Tetragonal KInF4 from first principles

KInF4 was built from KGaF4 (I-4m2; itself a randomly generated crystal) by replacing Ga by In.

The geometry is from PBE (our DFT code, 420 eV cutoff) under symmetry constraints. Single-point runs followed with G0W0@PBE (VASP). Values from the machine-learned potential PET-MAD-S 1.6+D3(BJ) follow a separate relaxation.

Computing times, on virtual CPUs of a shared Intel Xeon (Granite Rapids) server
Method | k-points | One run
PBE (our DFT code) | 7×7×7 | 31 s on 1 CPU
r2SCAN (our DFT code) | 7×7×7 | 20 s on 1 CPU
HSE03 (our DFT code) | 4×4×4 | 2.6 min on 1 CPU
G0W0@PBE (VASP) | 3×3×3 | not given
PET-MAD-S 1.6+D3(BJ) | n/a | under 1 s on 1 CPU
One run is the wall time to compute the 6-atom cell from scratch, at fixed geometry with those k-points, plus any analysis of its bands, orbitals and charges, which differs between methods.

A machine-learned potential finds that this structure, once disturbed, distorts and gains at least 114 meV per atom. The G0W0@PBE gap is rough, as its k-mesh is coarse.

The crystal is tetragonal (I-4m2). Its primitive cell in fractional coordinates:
a, b, c = 5.868, 5.868, 5.868 Å; α, β, γ = 94.99°, 94.99°, 145.71°
F 0.793 0.0133 0.2204
F 0.4274 0.207 0.2204
F 0.9867 0.207 0.7796
F 0.793 0.5726 0.7796
K 0.25 0.75 0.5
In 0.5 0.5 0

Property | Method and value
Band gap (eV) | PBE gives 4.02, G0W0@PBE gives 7.56
Formation energy (eV/atom) | PBE gives −2.493, PET-MAD-S 1.6+D3(BJ) gives −2.799
Volume per atom (Å³) | PBE gives 18.13, PET-MAD-S 1.6+D3(BJ) gives 16.38
Harmonic-mean electron mass (m_e) | PBE gives 0.742
Mean electronic permittivity | PBE gives 2.12

In PBE the gap is direct; the valence edge is mainly F p; the conduction edge is mainly In s and K s. RevPBE in the program GPAW disagrees on the volume per atom, giving 19.88 Å³.

At 0 K, PBE finds it unstable, with imaginary vibration at the zone centre (down to 124i cm⁻¹).